Relaxed surfaces of Ga2Ti49O25 (P3m1)

Miller indices refer to the conventional cell with roughly a = 2.9 Å, c = 123.5 Å. A slab's termination, or an adsorbate's site, needn't be the most stable one. Unless it was free, the lattice is the bulk crystal's, which may come from another functional.

A (0001) slab (2 Ga, 25 O and 49 Ti atoms), relaxed in r2SCAN with the first 71 atoms held:
76
Lattice="2.9497 0 0 -1.4749 2.5545 0 0 0 136.1428" pbc="T T F"
Ti 1.475 0.852 12.095
O 0 0 13.388
Ti 0 1.703 14.661
Ti 1.475 0.852 16.888
O 0 0 18.189
Ti 0 1.703 19.487
Ti 1.475 0.852 21.707
O 0 0 23.003
Ti 0 1.703 24.3
Ti 1.475 0.852 26.526
O 0 0 27.819
Ti 0 1.703 29.112
Ti 1.475 0.852 31.339
O 0 0 32.633
Ti 0 1.703 33.928
Ti 1.475 0.852 36.152
O 0 0 37.447
Ti 0 1.703 38.743
Ti 1.475 0.852 40.968
O 0 0 42.262
Ti 0 1.703 43.557
Ti 1.475 0.852 45.782
O 0 0 47.076
Ti 0 1.703 48.371
Ti 1.475 0.852 50.596
O 0 0 51.891
Ti 0 1.703 53.186
Ti 1.475 0.852 55.41
O 0 0 56.705
Ti 0 1.703 58
Ti 1.475 0.852 60.226
O 0 0 61.52
Ti 0 1.703 62.815
Ti 1.475 0.852 65.04
O 0 0 66.335
Ti 0 1.703 67.629
Ti 1.475 0.852 69.854
O 0 0 71.149
Ti 0 1.703 72.444
Ti 1.475 0.852 74.669
O 0 0 75.964
Ti 0 1.703 77.258
Ti 1.475 0.852 79.484
O 0 0 80.778
Ti 0 1.703 82.073
Ti 1.475 0.852 84.298
O 0 0 85.593
Ti 0 1.703 86.888
Ti 1.475 0.852 89.112
O 0 0 90.407
Ti 0 1.703 91.702
Ti 1.475 0.852 93.927
O 0 0 95.222
Ti 0 1.703 96.516
Ti 1.475 0.852 98.742
O 0 0 100.037
Ti 0 1.703 101.331
Ti 1.475 0.852 103.556
O 0 0 104.851
Ti 0 1.703 106.147
Ti 1.475 0.852 108.371
O 0 0 109.665
Ti 0 1.703 110.96
Ti 1.475 0.852 113.186
O 0 0 114.48
Ti 0 1.703 115.774
Ti 1.475 0.852 117.999
O 0 0 119.295
Ti 0 1.703 120.591
Ti 1.475 0.852 122.81
O 0 0 124.107
Ga 0 1.703 7.421
Ga 0 1.703 9.968
Ti 0 1.703 125.357
Ti 1.475 0.852 127.779
O 0 1.703 128.632
